Relaxed surfaces of CaTi3O (Cmcm)

Miller indices refer to the conventional cell with roughly a = 3.1 Å, b = 15.4 Å, c = 7.6 Å. A slab's termination, or an adsorbate's site, needn't be the most stable one. Unless it was free, the lattice is the bulk crystal's, which may come from another functional.

A (131) slab (20 Ca, 20 O and 60 Ti atoms), relaxed in PBEsol:
100
Lattice="9.0075 0 0 -3.1842 16.0669 0 0 0 27.531" pbc="T T F"
O -0.202 3.55 7.742
Ca 4.102 1.58 8.308
Ca 2.563 9.756 8.266
Ti 7.021 3.407 8.438
Ca 1.97 13.667 8.431
Ca 3.632 5.678 8.453
Ti 5.539 11.434 8.452
Ti 0.399 1.974 8.619
O 8.849 0.016 8.693
O 7.256 8.096 8.719
Ti -1.206 10.063 8.723
Ti -1.507 15.34 8.727
Ti 0.117 7.434 8.828
Ti 0.172 4.805 9.221
Ti 6.691 6.223 9.196
Ti 5.082 14.221 9.182
Ti 7.09 0.803 9.305
Ti 5.489 8.844 9.31
Ti -1.382 12.869 9.42
O 7.354 4.515 10.073
O 5.749 12.544 10.1
Ti 0.193 0.16 10.842
Ti 3.894 12.191 10.85
Ti 5.511 4.183 10.874
Ti -1.403 8.217 10.876
Ca 2.392 2.732 11.021
Ti 8.01 2.823 11
Ca 0.81 10.658 11.047
Ti 6.402 10.852 11.023
Ca 0.48 14.901 11.228
O 7.349 0.917 11.304
Ca 2.08 6.787 11.26
O 5.737 8.953 11.313
Ti 5.173 7 11.541
Ti 3.563 15.036 11.522
Ti 7.67 5.655 11.715
Ti 6.038 13.699 11.74
Ti 5.514 1.651 11.769
Ti 3.904 9.667 11.771
O 5.828 5.344 12.529
O 4.18 13.362 12.507
Ti 7.658 1.011 13.303
Ti 6.072 9.056 13.311
Ti 3.991 5.028 13.375
Ti 2.351 13.055 13.354
Ti 6.451 3.678 13.52
Ti 4.826 11.717 13.513
Ca 0.72 3.698 13.687
Ca -0.884 11.758 13.659
O 5.823 1.749 13.765
O 4.231 9.783 13.765
Ca -1.265 15.867 13.844
Ca 0.339 7.808 13.872
Ti 3.636 7.848 14.018
Ti 2.011 15.887 14.011
Ti 3.988 2.488 14.228
Ti 6.111 6.51 14.177
Ti 2.39 10.509 14.22
Ti 4.472 14.538 14.156
O 4.283 6.203 15.024
O 2.634 14.221 15.002
Ti 6.132 1.848 15.762
Ti 2.425 5.867 15.791
Ti 4.558 9.898 15.76
Ti 0.793 13.911 15.815
Ti 4.899 4.529 16.009
Ti 3.289 12.565 15.99
O 4.298 2.581 16.227
O 2.725 10.612 16.218
Ca 7.982 4.664 16.303
Ca 6.382 12.778 16.271
Ti 3.637 0.676 16.531
Ca 0.247 0.766 16.51
Ti 2.06 8.713 16.508
Ca -1.355 8.907 16.484
Ti 2.446 3.339 16.689
Ti 4.569 7.374 16.681
Ti 0.858 11.348 16.654
Ti 2.952 15.382 16.657
O 2.713 7.021 17.431
O 1.108 15.051 17.458
Ti 0.837 6.697 18.11
Ti 4.556 2.695 18.226
Ti 2.974 10.721 18.221
Ti 3.38 5.344 18.349
Ti 1.771 13.342 18.335
Ti -0.717 14.76 18.31
Ti -0.662 12.131 18.703
O 2.798 3.483 18.838
Ti 0.962 4.225 18.804
Ti 0.661 9.502 18.808
O 1.206 11.469 18.812
Ti 2.24 1.525 18.912
Ti 4.626 0.092 19.093
Ca 6.492 5.899 19.1
Ti 2.923 8.131 19.079
Ca 4.83 13.887 19.078
Ca 7.545 1.918 19.223
Ca 5.899 9.809 19.265
O -0.343 16.015 19.789

A (010) slab (8 Ca, 8 O and 24 Ti atoms), relaxed in PBEsol with the first 16 atoms held:
40
Lattice="6.1841 0 0 0 7.5836 0 0 0 30.4632" pbc="T T F"
Ti 0 5.688 12.314
Ti 3.092 5.688 12.314
Ti 1.546 0.544 12.805
Ti 4.638 0.544 12.805
Ti 1.546 3.248 12.805
Ti 4.638 3.248 12.805
Ca 1.546 5.688 15.232
Ca 4.638 5.688 15.232
Ca 0 1.896 15.659
Ca 3.092 1.896 15.659
Ti 0 4.336 18.086
Ti 3.092 4.336 18.086
Ti 0 7.039 18.086
Ti 3.092 7.039 18.086
Ti 1.546 1.896 18.577
Ti 4.638 1.896 18.577
Ca 0 5.688 7.717
Ca 1.536 1.896 8.118
Ca 4.648 1.896 8.118
Ti 1.549 4.318 10.357
Ti 4.636 4.318 10.357
Ti 1.549 7.057 10.357
Ti 4.636 7.057 10.357
Ti 0 1.896 10.875
Ti 3.092 1.896 10.868
O 3.092 0 11.588
O 0 3.794 11.582
O 3.092 3.792 11.588
O 0 7.581 11.582
O 1.561 0.01 19.31
O 4.623 0.01 19.31
O 1.561 3.782 19.31
O 4.623 3.782 19.31
Ti 1.516 5.688 20.019
Ti 4.668 5.688 20.019
Ti 0 0.549 20.5
Ti 0 3.243 20.5
Ti 3.092 0.531 20.564
Ti 3.092 3.261 20.564
Ca 0 5.688 22.716

A (130) slab (8 Ca, 8 O and 24 Ti atoms), relaxed in PBEsol:
40
Lattice="7.5836 0 0 0 9.0075 0 0 0 24.3656" pbc="T T F"
Ca 1.896 6.732 7.347
Ti 1.896 0.9 8.089
Ti 0.692 3.368 8.052
Ti 3.099 3.368 8.052
O 3.805 1.507 8.176
O 7.57 1.507 8.176
Ca 5.688 5.727 8.233
Ti 5.688 2.037 8.69
Ti 4.333 8.721 8.962
Ti 7.042 8.721 8.962
Ti 0.542 1.846 10.288
Ti 3.249 1.846 10.288
Ca 1.896 5.226 10.38
Ti 1.896 8.4 10.429
O 3.793 8.971 10.906
O 7.582 8.971 10.906
Ti 5.688 0.62 11.192
Ca 5.688 3.999 11.177
Ti 4.36 7.13 11.543
Ti 7.015 7.13 11.543
Ti 0.568 0.286 12.822
Ti 3.224 0.286 12.822
Ca 1.896 3.416 13.188
Ti 1.896 6.795 13.173
O 0.001 7.452 13.459
O 3.79 7.452 13.459
Ti 5.688 8.023 13.937
Ca 5.688 2.189 13.986
Ti 4.334 5.569 14.078
Ti 7.041 5.569 14.078
Ti 0.542 7.702 15.403
Ti 3.25 7.702 15.403
Ti 1.896 5.378 15.676
Ca 1.896 1.688 16.132
O 0.013 5.909 16.19
O 3.778 5.909 16.19
Ti 4.484 4.047 16.313
Ti 6.891 4.047 16.313
Ti 5.688 6.515 16.276
Ca 5.688 0.683 17.018

A (001) slab (8 Ca, 8 O and 24 Ti atoms), relaxed in PBEsol:
40
Lattice="3.092 0 0 0 15.4432 0 0 0 30.1872" pbc="T T F"
O 0 0.544 7.527
Ti 1.546 1.358 8.129
Ti 0 9.084 8.271
Ti 1.546 7.245 9.349
Ti 0 14.921 9.318
Ca 0 4.126 9.643
Ca 1.546 11.817 9.627
Ti 1.546 1.3 10.775
Ti 0 9.055 10.867
O 0 0.055 11.254
O 1.546 7.802 11.31
Ti 0 6.554 11.849
Ti 1.546 14.263 11.779
Ti 0 0.746 13.17
Ca 1.546 3.686 13.247
Ti 1.546 8.462 13.243
Ca 0 11.4 13.254
Ti 1.546 14.237 14.503
Ti 0 6.505 14.57
O 0 0.006 15.059
O 1.546 7.716 15.129
Ti 1.546 1.217 15.618
Ti 0 8.928 15.684
Ca 0 4.036 16.941
Ca 1.546 11.765 16.933
Ti 0 14.703 16.944
Ti 1.546 6.976 17.017
Ti 1.546 1.167 18.338
Ti 0 8.901 18.408
O 1.546 7.667 18.933
O 0 15.363 18.877
Ti 1.546 14.11 19.32
Ti 0 6.421 19.413
Ca 1.546 3.596 20.545
Ca 0 11.348 20.56
Ti 0 0.476 20.838
Ti 1.546 8.244 20.869
Ti 1.546 14.08 21.916
Ti 0 6.363 22.058
O 1.546 7.178 22.661

A (131) slab (10 Ca, 10 O and 30 Ti atoms), relaxed in PBEsol with the first 16 atoms held:
50
Lattice="8.1897 0 0 1.7511 8.8356 0 0 0 26.7581" pbc="T T F"
O 8.773 7.444 11.263
Ca 1.756 3.213 11.367
Ti 2.339 6.459 11.535
Ti 7.686 5.781 11.742
Ti 4.175 8.61 11.677
O 4.095 6.748 12.514
Ti 8.694 7.715 13.287
Ti 4.015 4.886 13.352
Ti 5.85 7.037 13.494
Ca 4.683 1.447 13.662
O 7.606 6.052 13.765
Ca 0.588 1.821 13.869
Ti 1.172 5.067 14.037
Ti 6.518 4.39 14.244
Ti 3.007 7.219 14.179
O 2.927 5.356 15.017
O 4.697 0.543 7.736
Ca 7.398 4.374 8.307
Ti 6.253 7.589 8.406
Ti 6.362 0.826 8.602
Ca 3.3 4.639 8.595
Ti 1.029 1.551 8.673
O 1.729 8.717 8.666
Ti 3.532 1.126 9.222
Ti 3.432 7.765 9.159
Ti 8.805 7.148 9.273
O 5.229 8.095 10.04
Ti 8.112 0.263 10.807
Ti 5.195 6.233 10.862
Ca 5.999 2.904 11.039
Ti 7.011 8.428 10.982
Ti 2.894 3.479 15.796
Ti 7.559 6.374 15.766
Ti 4.682 5.655 16.014
O 6.491 4.727 16.241
Ca 5.14 8.716 16.259
Ca 7.413 0.374 16.47
Ti 8.224 3.691 16.512
Ti 5.408 3.034 16.668
Ti 1.848 5.876 16.688
O 1.822 3.986 17.44
Ti 1.774 2.087 18.136
Ti 6.426 4.967 18.242
Ti 3.609 4.294 18.352
Ti 4.303 1.698 18.704
Ti 7.17 2.463 18.805
O 5.342 3.384 18.83
Ti 8.964 4.409 19.086
Ca 3.722 7.456 19.088
Ca 7.908 7.683 19.229

A (113) slab (12 Ca, 12 O and 36 Ti atoms), relaxed in PBEsol with the first 22 atoms held:
60
Lattice="7.8749 0 0 -1.8211 11.8423 0 0 0 26.2755" pbc="T T F"
Ti 0.108 3.653 10.999
O 6.661 7.085 11.393
Ti 5.339 10.518 11.787
Ti 0.893 1 11.965
Ti -0.321 8.782 12.099
Ca 2.665 5.257 12.337
O 7.268 2.329 12.364
Ca 2.174 11.243 12.391
Ti 5.16 7.717 12.628
Ti 5.768 3.657 12.763
Ti -0.499 5.981 12.941
O 6.054 9.414 13.335
Ti 6.553 1.005 13.728
Ti 0.286 3.328 13.906
Ti -0.928 11.111 14.041
Ca 3.388 1.729 14.332
O 6.661 4.657 14.305
Ca 2.058 7.586 14.279
Ti 4.553 10.046 14.57
Ti 5.16 5.986 14.705
Ti -1.106 8.31 14.882
O 5.447 11.743 15.276
O -0.019 2.657 7.707
Ti 6.648 6.077 8.104
Ti 0.764 4.272 8.281
Ti 0.278 8.286 8.337
Ca 3.469 6.041 8.448
Ca 2.169 11.835 8.415
O -1.162 9.537 8.526
Ti 6.298 3.228 8.807
Ti 5.349 10.831 8.91
Ti 0.572 1.467 9.072
O -0.623 4.882 9.578
Ti 5.928 8.172 9.827
Ti -0.281 10.553 10.092
Ti 0.376 6.501 10.278
O 0.001 0.052 10.435
Ca 3.249 2.734 10.364
Ca 2.848 8.758 10.433
Ti 5.713 5.409 10.725
Ti 6.329 1.346 10.815
Ti 5.927 3.363 15.681
Ti -0.252 5.646 15.828
Ti 0.309 1.595 15.959
O 6.074 6.922 16.236
Ca 2.784 4.244 16.295
Ca 1.391 10.033 16.253
Ti 5.679 0.491 16.411
Ti 4.536 8.271 16.569
Ti 6.182 10.665 16.857
O 6.641 2.142 17.122
Ti 5.445 5.419 17.486
Ti -0.251 3.804 17.833
Ti -1.106 7.94 17.78
O 5.436 9.268 18.145
Ca 2.613 0.949 18.187
Ca 2.117 6.928 18.299
Ti 3.973 10.493 18.337
Ti 5.238 2.82 18.353
Ti 7.257 0.923 18.582

A (021) slab (12 Ca, 12 O and 36 Ti atoms), relaxed in PBEsol:
60
Lattice="3.092 0 0 0 21.6457 0 0 0 31.2516" pbc="T T F"
O 0 0.119 7.615
Ti 0 1.928 8.363
Ti 1.546 12.541 8.38
Ti 1.546 21.269 8.615
Ti 0 10.426 8.875
Ca 0 6.964 8.993
Ca 1.546 17.809 9.038
Ti 1.546 3.992 9.778
Ti 0 14.709 9.775
O 0 2.715 10.194
O 1.546 13.413 10.207
Ti 1.546 1.43 10.608
Ti 0 12.192 10.74
Ca 0 20.127 11.645
Ti 1.546 5.825 11.715
Ti 0 16.592 11.667
Ca 1.546 9.278 11.773
Ti 0 3.487 12.064
Ti 1.546 14.273 12.061
O 1.546 16.122 12.909
O 0 5.315 12.952
Ti 1.546 17.993 13.713
Ti 0 7.159 13.808
Ca 1.546 1.392 14.108
Ca 0 12.198 14.146
Ti 1.546 4.813 14.192
Ti 0 15.645 14.155
Ti 0 20.059 15.111
Ti 1.546 9.21 15.2
O 1.546 18.806 15.576
O 0 7.958 15.676
Ti 1.546 6.706 16.14
Ti 0 17.554 16.052
Ti 0 0.306 17.06
Ca 0 3.726 17.144
Ti 1.546 11.12 17.097
Ca 1.546 14.566 17.106
Ti 1.546 19.605 17.444
Ti 0 8.772 17.539
O 0 10.642 18.343
O 1.546 21.449 18.299
Ti 1.546 1.631 19.188
Ti 0 12.491 19.19
Ca 0 17.486 19.478
Ti 0 20.939 19.537
Ca 1.546 6.637 19.607
Ti 1.546 10.173 19.585
Ti 1.546 14.572 20.511
Ti 0 3.689 20.644
O 0 13.351 21.045
O 1.546 2.404 21.058
Ti 0 1.127 21.474
Ti 1.546 12.055 21.477
Ca 0 8.956 22.213
Ca 1.546 19.801 22.259
Ti 1.546 16.339 22.376
Ti 0 5.495 22.637
Ti 1.546 3.191 22.889
Ti 0 14.223 22.872
O 1.546 5 23.636

A (132) slab (10 Ca, 10 O and 30 Ti atoms), relaxed in PBEsol:
50
Lattice="9.0075 0 0 -3.1842 9.2528 0 0 0 26.2888" pbc="T T F"
Ti 1.211 0.182 7.782
Ca 4.051 7.752 7.829
Ti 0.308 8.045 8.291
O -0.387 6.208 8.709
O 1.448 1.707 8.844
Ti 1.504 5.632 8.814
Ca 5.103 3.347 9.006
Ti -2.084 7.152 9.172
Ti -0.427 1.512 9.709
Ti -0.889 4.54 9.696
Ti 1.629 3.255 10.005
Ti 2.193 0.343 10.205
Ca 2.393 9.139 10.549
Ti 0.132 6.889 10.737
O -0.145 3.111 10.944
O -1.663 7.819 11.023
Ca 3.734 5.653 11.259
Ti 5.509 8.616 11.259
Ti 6.747 5.976 11.775
Ti 7.06 3.039 11.874
Ti 0.218 4.67 12.225
Ti 0.583 1.81 12.35
Ca 3.829 2.029 12.545
Ti -1.33 8.449 12.897
O 0 0 13.144
O -1.592 4.626 13.144
Ti 7.153 0.804 13.392
Ca 1.994 7.224 13.743
Ti 5.24 7.442 13.939
Ti 5.605 4.582 14.064
Ti -1.237 6.214 14.415
Ti -0.923 3.277 14.514
Ti 0.315 0.637 15.03
Ca 2.089 3.599 15.03
O 7.487 1.434 15.266
O 5.969 6.141 15.345
Ti 5.691 2.364 15.552
Ca 3.431 0.114 15.74
Ti 3.63 8.91 16.084
Ti 4.194 5.998 16.284
Ti 6.712 4.713 16.593
Ti 6.251 7.741 16.58
Ti 7.907 2.101 17.117
Ca 0.72 5.906 17.282
O 4.375 7.545 17.445
Ti 4.319 3.621 17.475
O 6.21 3.045 17.58
Ti 5.515 1.208 17.998
Ca 1.772 1.5 18.46
Ti 4.612 9.071 18.507

A (132) slab (16 Ca, 16 O and 48 Ti atoms), relaxed in PBEsol:
80
Lattice="9.0075 0 0 -3.1842 9.2528 0 0 0 32.8062" pbc="T T F"
Ca 4.053 7.661 7.689
Ti 1.145 0.191 7.802
Ti 0.248 8.059 8.285
O -0.431 6.226 8.726
O 1.397 1.728 8.848
Ti 1.47 5.666 8.854
Ca 5.082 3.211 8.97
Ti -2.137 7.166 9.191
Ti -0.477 1.542 9.717
Ti -0.935 4.558 9.705
Ti 1.586 3.263 10.017
Ti 2.156 0.355 10.202
Ca 2.445 8.989 10.435
Ti 0.078 6.911 10.751
O -0.182 3.139 10.957
O -1.707 7.843 11.04
Ca 3.756 5.549 11.228
Ti 5.479 8.65 11.281
Ti 6.702 6.004 11.789
Ti 7.022 3.058 11.876
Ti 0.16 4.691 12.251
Ti 0.535 1.83 12.355
Ca 3.935 1.797 12.439
Ti -1.383 8.468 12.93
O 8.966 0.049 13.175
O 7.348 4.636 13.154
Ti 7.113 0.852 13.431
Ca 2.011 7.175 13.657
Ti 5.167 7.491 13.921
Ti 5.527 4.589 14.059
Ti -1.356 6.21 14.428
Ti -0.994 3.304 14.536
Ca 2.303 3.369 14.681
Ti 0.238 0.701 15.072
O 7.399 1.525 15.327
O 5.815 6.16 15.322
Ti 5.56 2.365 15.577
Ca 0.364 8.866 15.877
Ti 3.603 8.99 16.09
Ti 3.978 6.082 16.216
Ti 6.077 7.727 16.59
Ti 6.451 4.818 16.716
Ca 0.682 4.943 16.93
Ti 7.679 2.191 17.229
O 5.84 3.031 17.479
O 4.24 7.648 17.484
Ti 3.993 3.855 17.734
Ca 1.929 1.187 18.125
Ti 5.225 1.252 18.27
Ti 2.403 7.599 18.378
Ti 4.527 9.22 18.747
Ti 4.888 6.317 18.885
Ca -0.965 6.634 19.149
Ti 6.125 3.704 19.375
O 4.273 4.507 19.631
O 2.706 9.173 19.653
Ti 2.43 5.34 19.876
Ca 0.296 2.759 20.368
Ti 3.696 2.726 20.451
Ti 0.887 9.117 20.556
Ti 6.217 1.498 20.931
Ti 3.353 7.805 21.017
Ti 4.576 5.159 21.525
Ca -2.709 8.26 21.578
O 4.413 1.416 21.849
O 2.754 5.966 21.766
Ti 0.969 6.898 22.056
Ca -1.398 4.819 22.372
Ti 2.075 4.201 22.604
Ti 2.645 1.293 22.789
Ti 4.708 3.013 23.089
Ti 1.982 9.251 23.101
Ti 3.184 6.643 23.615
Ca 8.157 1.345 23.837
O 2.834 2.828 23.959
Ti -0.423 8.142 23.952
O 1.478 7.583 24.08
Ti 0.799 5.75 24.521
Ti 3.086 4.365 25.004
Ca 6.002 6.148 25.117

A (151) slab (20 Ca, 20 O and 60 Ti atoms), relaxed in PBEsol:
100
Lattice="10.926 0 0 -4.3752 15.7843 0 0 0 25.5188" pbc="T T F"
Ca 3.545 13.211 7.31
Ca 5.673 5.317 7.392
O -0.304 3.666 7.724
Ti 8.737 3.375 7.999
Ti 6.642 11.27 8.048
O 10.785 0.089 8.523
O 8.573 8.012 8.54
Ti 0.209 2.068 8.628
Ti 8.835 0.65 8.696
Ti 6.626 8.563 8.711
Ti -2.026 9.997 8.713
Ti 8.127 6.074 8.793
Ti 5.96 13.94 8.785
Ca 1.877 10.047 8.961
Ti -2.66 15.296 8.976
Ca 4.045 2.049 9.069
Ti -0.495 7.526 9.098
Ti -0.318 4.839 9.296
Ti -2.501 12.744 9.515
Ca 0.851 13.986 9.535
Ca 3.004 6.169 9.623
O 8.686 4.358 9.743
O 6.493 12.252 9.773
Ti 6.747 3.843 10.032
Ti 4.553 11.722 10.001
Ti 9.215 2.625 10.648
Ti 10.611 0.098 10.699
O 8.647 0.664 10.708
Ti 5.987 6.558 10.683
Ti 8.396 8.002 10.719
O 6.43 8.564 10.721
Ti 7.01 10.518 10.677
Ti 3.798 14.445 10.667
Ti 6.719 1.219 10.763
Ti 4.504 9.111 10.756
Ca 1.591 2.723 11.419
Ca -0.55 10.492 11.417
Ti 8.492 5.408 11.454
Ti 6.269 13.315 11.471
O 4.326 12.771 11.73
O 6.548 4.899 11.756
Ca -1.399 14.787 11.874
Ca 0.73 6.771 11.954
Ti 2.386 12.252 12.042
Ti 4.595 4.374 12.059
Ti 8.494 0.637 12.733
Ti 3.881 7.108 12.746
Ti 6.309 8.553 12.748
Ti 1.68 15.001 12.731
O 6.551 1.21 12.759
Ti 4.608 1.783 12.786
Ti 7.046 3.203 12.788
O 4.363 9.102 12.759
Ti 2.418 9.651 12.771
Ti 4.845 11.096 12.773
Ti 6.341 5.952 13.477
Ti 4.131 13.831 13.46
Ca -0.801 3.417 13.644
Ca -2.93 11.434 13.564
O 4.4 5.433 13.789
O 2.179 13.306 13.763
Ti 2.458 4.89 14.048
Ca -1.65 7.713 14.102
Ti 0.235 12.797 14.065
Ca -3.79 15.481 14.1
Ti 6.383 1.201 14.756
O 4.454 1.757 14.811
Ti 2.491 2.322 14.82
Ti 1.717 7.686 14.842
Ti 4.223 9.094 14.763
O 2.297 9.641 14.797
Ti 0.33 10.202 14.8
Ti 2.74 11.646 14.836
Ti 4.928 3.76 14.852
Ti -0.488 15.58 14.871
Ti 4.173 6.482 15.517
Ti 1.98 14.361 15.487
O 2.233 5.952 15.746
O 0.04 13.847 15.776
Ca 5.723 12.035 15.896
Ca 7.876 4.218 15.984
Ti 0.301 5.461 16.003
Ti -1.881 13.366 16.223
Ca 9.057 0.371 16.45
Ti -1.705 10.679 16.421
Ti 0.461 2.909 16.543
Ca 6.85 8.158 16.558
Ti 2.767 4.264 16.733
Ti 0.6 12.131 16.726
Ti 4.266 1.77 16.823
Ti -0.174 8.208 16.806
Ti 2.101 9.641 16.807
Ti 1.967 0.352 16.891
O 2.317 2.332 16.996
O 0.154 10.192 16.979
Ti 2.084 6.934 17.471
Ti -0.011 14.83 17.519
O -1.895 14.538 17.795
Ca 3.053 12.887 18.127
Ca 5.181 4.994 18.209

A (021) slab (6 Ca, 6 O and 18 Ti atoms), relaxed in PBEsol with the first 12 atoms held:
30
Lattice="3.092 0 0 -1.546 10.8229 0 0 0 30.4098" pbc="T T F"
Ti 0 3.465 12.079
O 0 5.314 12.921
Ti 0 7.162 13.762
Ca 1.546 1.383 14.123
Ti 1.546 4.824 14.164
Ti 1.546 9.223 15.159
O 0 7.971 15.626
Ti 1.546 6.719 16.093
Ti 0 0.294 17.088
Ca 0 3.735 17.128
Ti 0 8.779 17.489
O 0 10.628 18.331
O 0 0.09 7.635
Ti 0 1.895 8.377
Ti 0 10.413 8.638
Ca 0 6.976 9.025
Ti 1.546 3.961 9.781
O 0 2.689 10.207
Ti 1.546 1.404 10.624
Ti 1.546 5.801 11.691
Ca 1.546 9.288 11.674
Ti 1.546 1.645 19.193
Ca 1.546 6.653 19.514
Ti 1.546 10.142 19.574
Ti 0 3.727 20.519
O 1.546 2.504 21.049
Ti 0 1.205 21.475
Ca 0 8.98 22.256
Ti 0 5.484 22.399
Ti 1.546 3.366 22.882

A (041) slab (12 Ca, 12 O and 36 Ti atoms), relaxed in PBEsol:
60
Lattice="3.092 0 0 0 34.0392 0 0 0 25.3418" pbc="T T F"
O 0 0.067 7.67
Ti 0 2.013 7.788
Ti 1.546 18.832 7.781
Ti 1.546 4.414 8.392
Ti 0 21.318 8.396
Ca 1.546 10.069 8.773
Ca 0 27.017 8.766
Ti 1.546 33.959 8.78
Ti 0 17.007 8.947
O 0 3.374 9.244
O 1.546 20.257 9.229
Ti 1.546 6.87 9.605
Ti 0 23.821 9.578
Ti 1.546 2.292 10.063
Ca 0 13.766 10.114
Ti 0 19.286 10.125
Ca 1.546 30.797 10.15
Ti 0 4.759 10.696
Ti 1.546 21.709 10.66
O 0 6.774 10.929
O 1.546 23.72 10.901
Ti 0 8.796 11.184
Ti 1.546 25.739 11.167
Ti 1.546 11.212 11.817
Ti 0 28.167 11.792
Ca 1.546 16.868 12.029
Ca 0 33.85 11.964
Ti 0 23.634 12.245
Ti 1.546 6.697 12.263
O 0 10.171 12.683
O 1.546 27.123 12.658
Ti 1.546 13.66 13.097
Ti 0 30.598 13.079
Ca 0 20.427 13.313
Ca 1.546 3.444 13.378
Ti 1.546 9.127 13.549
Ti 0 26.082 13.525
Ti 0 11.555 14.175
Ti 1.546 28.498 14.158
O 0 13.574 14.44
O 1.546 30.52 14.413
Ti 1.546 32.536 14.645
Ti 0 15.585 14.682
Ca 0 6.497 15.192
Ti 1.546 18.008 15.216
Ca 1.546 23.528 15.228
Ti 0 0.963 15.279
Ti 0 30.424 15.737
Ti 1.546 13.474 15.764
O 0 17.038 16.113
O 1.546 33.921 16.098
Ti 1.546 20.287 16.394
Ti 0 3.335 16.562
Ca 1.546 10.277 16.576
Ca 0 27.225 16.569
Ti 1.546 15.976 16.946
Ti 0 32.88 16.95
Ti 1.546 1.242 17.554
Ti 0 18.463 17.561
O 1.546 3.188 17.672

A (001) slab (4 Ca, 4 O and 12 Ti atoms), relaxed in PBEsol with the first 8 atoms held:
20
Lattice="3.092 0 0 -1.546 7.7216 0 0 0 29.6429" pbc="T T F"
Ti 0 6.501 11.846
Ti 0 0.729 13.198
Ca 1.546 3.647 13.198
Ti 0 6.501 14.549
O 0 0 15.094
Ti 1.546 1.221 15.638
Ca 0 4.075 16.989
Ti 1.546 6.993 16.989
O 0 0.468 7.561
Ti 1.546 1.289 8.155
Ti 1.546 7.148 9.36
Ca 0 4.064 9.658
Ti 1.546 1.244 10.802
O 0 0.004 11.295
Ti 1.546 1.189 18.364
O 1.546 7.666 18.917
Ti 0 6.414 19.373
Ca 1.546 3.651 20.609
Ti 0 0.528 20.868
Ti 0 6.41 21.961
